Relaxed structures: Al0.8125Ga0.1875N/Al0.25Ga0.75N on AlN(0001)

Each layer is strained to the substrate's lattice, and an alloy is one quasirandom cell.

A superlattice of the two layers (Al28Ga20N48), relaxed in r2SCAN:
96
Lattice="6.204 0 0 -3.102 5.3728 0 0 0 30.6308" pbc="T T T"
N 3.101 1.79 0.619
N 1.546 4.475 0.617
N 0 1.794 0.678
N -1.547 4.476 0.674
Al 1.558 0.899 1.249
Al 4.645 0.891 1.239
Al 3.095 3.577 1.236
Al 0.006 3.586 1.26
N 1.555 0.898 3.136
N 4.647 0.894 3.133
N 0.003 3.583 3.149
N 3.098 3.578 3.132
Al 0 1.786 3.734
Al -1.555 4.479 3.734
Al 1.553 4.478 3.745
Al 3.101 1.79 3.751
N 0.001 1.751 5.621
N -1.585 4.497 5.621
N 1.583 4.495 5.634
N 3.1 1.789 5.652
Al 4.654 0.897 6.249
Al 3.104 3.582 6.25
Al 1.548 0.893 6.257
Ga -0.005 3.579 6.265
N 4.688 0.916 8.138
N 3.138 3.601 8.138
N 1.517 0.875 8.158
N -0.033 3.562 8.218
Al 0.002 1.784 8.804
Ga 3.102 1.791 8.802
Al -1.556 4.482 8.804
Ga 1.559 4.481 8.809
N 0 1.787 10.703
N -1.554 4.479 10.703
N 3.102 1.791 10.76
N 1.554 4.479 10.762
Al 1.544 0.891 11.328
Al 4.66 0.898 11.337
Al -0.006 3.578 11.318
Al 3.108 3.586 11.336
N 1.546 0.892 13.222
N 4.658 0.896 13.225
N -0.004 3.58 13.211
N 3.105 3.585 13.225
Al -0.001 1.794 13.831
Al 3.103 1.791 13.813
Al -1.549 4.475 13.83
Al 1.548 4.475 13.82
N -0.002 1.829 15.723
N 3.104 1.792 15.693
N -1.519 4.456 15.723
N 1.518 4.458 15.712
Ga 1.553 0.896 16.376
Ga 4.65 0.892 16.385
Al 0.003 3.583 16.368
Ga 3.098 3.58 16.386
N 1.587 0.916 18.326
N 4.619 0.877 18.347
N 0.036 3.603 18.265
N 3.069 3.562 18.351
Al 1.545 4.476 18.949
Ga 0 1.799 18.955
Al 3.105 1.791 18.963
Ga -1.542 4.474 18.959
N 1.545 4.478 20.849
N 0.001 1.794 20.902
N 3.102 1.788 20.86
N -1.546 4.478 20.911
Ga 3.095 3.581 21.545
Ga 1.554 0.901 21.57
Ga 4.651 0.892 21.558
Ga 0.008 3.583 21.572
N 1.516 0.915 23.533
N 4.688 0.913 23.522
N 0.002 3.544 23.527
N 3.099 3.584 23.498
Al -0.002 1.793 24.17
Ga 3.104 1.791 24.167
Ga -1.55 4.476 24.176
Ga 1.55 4.479 24.178
N -0.005 1.83 26.078
N 3.104 1.793 26.111
N -1.522 4.457 26.138
N 1.519 4.46 26.133
Ga 1.544 0.901 26.764
Ga 4.657 0.898 26.778
Al 0.002 3.576 26.756
Ga 3.098 3.583 26.788
N 1.584 0.918 28.715
N 4.621 0.877 28.741
N 0.036 3.599 28.654
N 3.068 3.562 28.747
Al 1.545 4.475 29.344
Ga 0 1.799 29.357
Al 3.104 1.792 29.353
Ga -1.542 4.474 29.35
